Relaxed structures from a DFT study of Ni(CH3C(CH2)CH3)Cl adsorbed on Al/Ni-terminated NiAl(110)

They can include metastable forms and reference structures, such as a clean host or a free molecule. Learned potentials proposed many of the starting structures, and made any amorphous part.

A slab (Al32C4ClH8Ni33), relaxed in rev-vdW-DF2 with the first 32 atoms held:
78
Lattice="9.9787 0 0 -3.3262 9.408 0 0 0 25" pbc="T T F"
Ni 0 0 6
Al 2.495 0 6
Ni 4.989 0 6
Al 7.484 0 6
Al -0.832 2.352 6
Ni 1.663 2.352 6
Al 4.158 2.352 6
Ni 6.652 2.352 6
Ni -1.663 4.704 6
Al 0.832 4.704 6
Ni 3.326 4.704 6
Al 5.821 4.704 6
Al -2.495 7.056 6
Ni 0 7.056 6
Al 2.495 7.056 6
Ni 4.989 7.056 6
Al 0.832 1.176 8.037
Ni 3.326 1.176 8.037
Al 5.821 1.176 8.037
Ni 8.316 1.176 8.037
Ni 0 3.528 8.037
Al 2.495 3.528 8.037
Ni 4.989 3.528 8.037
Al 7.484 3.528 8.037
Al -0.832 5.88 8.037
Ni 1.663 5.88 8.037
Al 4.158 5.88 8.037
Ni 6.653 5.88 8.037
Ni -1.663 8.232 8.037
Al 0.832 8.232 8.037
Ni 3.326 8.232 8.037
Al 5.821 8.232 8.037
Al 2.488 0.006 10.046
Ni 1.671 2.359 10.037
Ni 6.659 2.36 10.025
Ni 3.344 4.711 10.025
Ni 8.316 4.694 10.045
Al 2.489 7.045 10.033
Ni 0.005 7.061 10.016
Ni 1.645 9.404 10.019
Al 4.142 9.386 10.033
Al -0.815 2.367 10.066
Al 4.169 2.358 10.052
Al 0.833 4.703 10.064
Al 5.831 4.7 10.055
Ni 4.995 7.049 10.056
Al 7.481 7.051 10.058
Ni 6.636 9.396 10.095
Ni 8.264 1.169 11.907
Ni 3.296 8.184 11.941
Ni 3.336 1.181 11.968
Ni 5.026 3.533 11.987
Ni 0.021 3.568 12.047
Ni 1.678 5.894 11.974
Ni 6.661 5.854 11.988
Ni -1.655 8.238 11.951
Al 5.812 1.165 12.132
Al 2.532 3.543 12.133
Al -0.827 5.908 12.134
Al 0.861 1.203 12.163
Al 7.523 3.495 12.233
Al 4.167 5.869 12.178
Al 0.826 8.235 12.168
Al 5.826 8.219 12.303
Ni -0.672 2.009 13.895
Cl 5.74 9.15 14.466
H 0.621 4.155 14.716
C -0.272 3.629 15.063
H -1.175 4.247 15.123
H 1.958 2.207 15.448
C -0.159 2.485 15.859
H 1.173 0.81 16.232
C 1.197 1.909 16.183
H 7.725 2.462 16.443
C 8.7 2.094 16.793
H 8.638 1.005 16.927
H 1.522 2.273 17.175
H 8.888 2.535 17.789

A slab (Al32C4ClH8Ni33), relaxed in rev-vdW-DF2 with the first 32 atoms held:
78
Lattice="9.9787 0 0 -3.3262 9.408 0 0 0 25" pbc="T T F"
Ni 0 0 6
Al 2.495 0 6
Ni 4.989 0 6
Al 7.484 0 6
Al -0.832 2.352 6
Ni 1.663 2.352 6
Al 4.158 2.352 6
Ni 6.652 2.352 6
Ni -1.663 4.704 6
Al 0.832 4.704 6
Ni 3.326 4.704 6
Al 5.821 4.704 6
Al -2.495 7.056 6
Ni 0 7.056 6
Al 2.495 7.056 6
Ni 4.989 7.056 6
Al 0.832 1.176 8.037
Ni 3.326 1.176 8.037
Al 5.821 1.176 8.037
Ni 8.316 1.176 8.037
Ni 0 3.528 8.037
Al 2.495 3.528 8.037
Ni 4.989 3.528 8.037
Al 7.484 3.528 8.037
Al -0.832 5.88 8.037
Ni 1.663 5.88 8.037
Al 4.158 5.88 8.037
Ni 6.653 5.88 8.037
Ni -1.663 8.232 8.037
Al 0.832 8.232 8.037
Ni 3.326 8.232 8.037
Al 5.821 8.232 8.037
Ni 4.993 0.009 10.017
Ni 6.646 2.347 10.017
Al 9.142 2.342 10.038
Al 4.156 2.353 10.049
Al 5.824 4.702 10.038
Al 2.503 7.065 10.038
Ni 4.999 7.058 10.014
Ni -3.324 9.4 10.015
Al -0.828 9.405 10.039
Al 4.161 9.406 10.046
Ni 1.673 2.36 10.052
Ni -1.647 4.714 10.072
Al 0.837 4.7 10.103
Ni 3.322 4.691 10.053
Ni -0.005 7.037 10.073
Al -2.489 7.053 10.056
Ni 3.322 1.179 11.956
Ni 8.31 1.155 11.972
Ni -0.062 3.443 11.99
Ni 4.986 3.532 11.955
Ni 6.659 5.86 11.955
Ni 1.724 5.968 11.988
Ni -1.642 8.233 11.956
Ni 3.345 8.246 11.972
Al 0.828 1.143 12.14
Al 7.459 3.5 12.147
Al 4.189 5.897 12.136
Al 0.851 8.265 12.145
Al 5.816 1.18 12.163
Al 5.837 8.221 12.157
Al 2.483 3.534 12.259
Al -0.804 5.86 12.309
Ni 1.066 4.552 13.915
Cl -0.705 5.803 14.611
H 3.563 3.899 14.684
H 2.461 2.432 14.772
C 2.547 3.522 14.859
H 2.878 6.039 15.747
C 1.722 4.197 15.789
H 0.313 2.556 16.014
C 2.199 5.487 16.412
C 0.69 3.425 16.574
H 1.359 6.145 16.677
H -0.165 4.057 16.854
H 2.749 5.263 17.345
H 1.145 3.051 17.509

A slab (Al32C4ClH8Ni33), relaxed in rev-vdW-DF2 with the first 32 atoms held:
78
Lattice="9.9787 0 0 -3.3262 9.408 0 0 0 25" pbc="T T F"
Ni 0 0 6
Al 2.495 0 6
Ni 4.989 0 6
Al 7.484 0 6
Al -0.832 2.352 6
Ni 1.663 2.352 6
Al 4.158 2.352 6
Ni 6.652 2.352 6
Ni -1.663 4.704 6
Al 0.832 4.704 6
Ni 3.326 4.704 6
Al 5.821 4.704 6
Al -2.495 7.056 6
Ni 0 7.056 6
Al 2.495 7.056 6
Ni 4.989 7.056 6
Al 0.832 1.176 8.037
Ni 3.326 1.176 8.037
Al 5.821 1.176 8.037
Ni 8.316 1.176 8.037
Ni 0 3.528 8.037
Al 2.495 3.528 8.037
Ni 4.989 3.528 8.037
Al 7.484 3.528 8.037
Al -0.832 5.88 8.037
Ni 1.663 5.88 8.037
Al 4.158 5.88 8.037
Ni 6.653 5.88 8.037
Ni -1.663 8.232 8.037
Al 0.832 8.232 8.037
Ni 3.326 8.232 8.037
Al 5.821 8.232 8.037
Ni 0.01 0.002 10.044
Ni 1.658 2.343 10.025
Al 4.174 2.373 10.035
Ni 3.325 4.721 10.019
Al 5.83 4.712 10.033
Ni 8.315 4.685 10.024
Ni -0.002 7.046 10.038
Ni 4.987 7.05 10.017
Al 2.488 7.059 10.046
Ni 4.995 0.018 10.095
Al 7.489 0.004 10.058
Al -0.824 2.344 10.055
Ni 6.661 2.349 10.056
Al 0.83 4.691 10.052
Al -2.492 7.055 10.065
Al -0.84 9.386 10.065
Ni 3.312 1.222 11.909
Ni 5.026 3.573 11.941
Ni 8.343 1.176 11.987
Ni 0.009 3.492 11.987
Ni 1.663 5.866 11.967
Ni 6.646 5.861 11.974
Ni -1.689 8.201 12.048
Ni 3.326 8.222 11.951
Al 2.504 3.538 12.131
Al -0.832 5.839 12.131
Al 5.799 8.219 12.135
Al 0.874 1.151 12.232
Al 7.499 3.522 12.178
Al 4.154 5.883 12.168
Al 0.821 8.192 12.163
Al 5.836 1.174 12.301
Ni -0.437 9.358 13.899
Cl 4.936 0.956 14.466
H -1.994 7.388 14.712
C -1.808 8.406 15.065
H -2.701 9.038 15.133
H 0.305 6.806 15.432
C -0.693 8.693 15.857
C 0.321 7.621 16.171
H 1.343 8.027 16.217
H 1.932 1.256 16.456
C 2.614 0.464 16.799
H 3.615 0.897 16.936
H 0.098 7.185 17.162
H 2.264 0.13 17.793

A slab (Al32C4ClH8Ni33), relaxed in rev-vdW-DF2 with the first 32 atoms held:
78
Lattice="9.9787 0 0 -3.3262 9.408 0 0 0 25" pbc="T T F"
Ni 0 0 6
Al 2.495 0 6
Ni 4.989 0 6
Al 7.484 0 6
Al -0.832 2.352 6
Ni 1.663 2.352 6
Al 4.158 2.352 6
Ni 6.652 2.352 6
Ni -1.663 4.704 6
Al 0.832 4.704 6
Ni 3.326 4.704 6
Al 5.821 4.704 6
Al -2.495 7.056 6
Ni 0 7.056 6
Al 2.495 7.056 6
Ni 4.989 7.056 6
Al 0.832 1.176 8.037
Ni 3.326 1.176 8.037
Al 5.821 1.176 8.037
Ni 8.316 1.176 8.037
Ni 0 3.528 8.037
Al 2.495 3.528 8.037
Ni 4.989 3.528 8.037
Al 7.484 3.528 8.037
Al -0.832 5.88 8.037
Ni 1.663 5.88 8.037
Al 4.158 5.88 8.037
Ni 6.653 5.88 8.037
Ni -1.663 8.232 8.037
Al 0.832 8.232 8.037
Ni 3.326 8.232 8.037
Al 5.821 8.232 8.037
Ni 6.665 2.367 10.015
Ni -1.633 4.683 10.047
Ni 3.345 4.724 10.024
Al 5.843 4.717 10.032
Ni -0.01 7.04 10.017
Al 7.478 7.028 10.029
Al 2.491 7.072 10.036
Ni 4.985 7.059 10.028
Al 4.142 9.407 10.038
Ni 6.64 9.383 10.022
Al 2.495 0.002 10.092
Ni 4.96 0.02 10.086
Al -0.811 2.349 10.084
Ni 1.683 2.338 10.066
Al 4.156 2.352 10.095
Al 0.842 4.685 10.085
Ni -1.711 8.129 11.944
Ni 8.275 1.132 11.969
Ni 5.069 3.601 11.954
Ni 1.692 5.935 11.966
Ni 6.675 5.865 11.982
Ni 3.304 8.248 11.976
Al 0.756 1.072 12.112
Ni 3.297 1.198 12.124
Al 5.842 1.21 12.126
Ni 0.083 3.47 12.096
Al 2.573 3.634 12.122
Al 0.808 8.203 12.129
Al 7.521 3.513 12.153
Al -0.804 5.851 12.156
Al 4.178 5.912 12.18
Al 5.796 8.203 12.18
Ni 1.789 2.25 13.886
Cl 3.509 0.891 14.42
H -0.559 3.191 14.668
H 0.777 4.447 14.92
C 0.474 3.398 14.963
H -0.308 0.916 15.558
C 1.136 2.519 15.829
C 0.479 1.231 16.259
H 2.78 3.876 16.257
H 1.209 0.415 16.36
C 2.26 3.016 16.703
H 2.998 2.229 16.911
H 0.011 1.377 17.25
H 1.842 3.343 17.672

A slab (Al32C4ClH8Ni33), relaxed in rev-vdW-DF2 with the first 32 atoms held:
78
Lattice="9.9787 0 0 -3.3262 9.408 0 0 0 25" pbc="T T F"
Ni 0 0 6
Al 2.495 0 6
Ni 4.989 0 6
Al 7.484 0 6
Al -0.832 2.352 6
Ni 1.663 2.352 6
Al 4.158 2.352 6
Ni 6.652 2.352 6
Ni -1.663 4.704 6
Al 0.832 4.704 6
Ni 3.326 4.704 6
Al 5.821 4.704 6
Al -2.495 7.056 6
Ni 0 7.056 6
Al 2.495 7.056 6
Ni 4.989 7.056 6
Al 0.832 1.176 8.037
Ni 3.326 1.176 8.037
Al 5.821 1.176 8.037
Ni 8.316 1.176 8.037
Ni 0 3.528 8.037
Al 2.495 3.528 8.037
Ni 4.989 3.528 8.037
Al 7.484 3.528 8.037
Al -0.832 5.88 8.037
Ni 1.663 5.88 8.037
Al 4.158 5.88 8.037
Ni 6.653 5.88 8.037
Ni -1.663 8.232 8.037
Al 0.832 8.232 8.037
Ni 3.326 8.232 8.037
Al 5.821 8.232 8.037
Ni 0.003 0.008 10.032
Al 7.493 0.015 10.042
Ni 6.662 2.351 10.012
Al 0.804 4.683 10.02
Ni 3.314 4.7 10.04
Al 5.805 4.705 10.048
Ni 8.29 4.695 10.014
Ni 4.975 7.055 10.045
Al 7.472 7.061 10.048
Al 2.493 0.012 10.054
Ni 4.988 0.004 10.067
Al -0.832 2.353 10.058
Ni 1.669 2.373 10.054
Al 4.157 2.362 10.053
Ni 0.001 7.068 10.068
Al 2.492 7.074 10.064
Ni 1.517 5.881 11.88
Ni 3.366 8.309 11.95
Ni 3.314 1.207 11.976
Ni 8.314 1.193 11.986
Ni -0.029 3.536 11.982
Ni 4.986 3.534 11.962
Ni 6.615 5.887 11.968
Ni -1.681 8.253 11.965
Al -0.913 5.879 12.132
Al 0.827 1.194 12.178
Al 5.817 1.216 12.155
Al 7.465 3.536 12.163
Al 4.128 5.891 12.172
Al 5.825 8.251 12.166
Al 2.477 3.572 12.27
Al 0.795 8.273 12.275
Ni 2.572 5.401 13.942
Cl 1.483 7.481 14.398
H 4.496 3.794 14.74
C 3.503 4.04 15.127
H 2.844 3.178 15.282
H 5.237 6.059 15.343
C 3.302 5.214 15.864
H 4.076 7.237 16.018
C 4.428 6.196 16.075
H 1.32 4.655 16.568
C 2.162 5.304 16.849
H 1.789 6.333 16.954
H 4.856 6.055 17.085
H 2.516 4.981 17.845
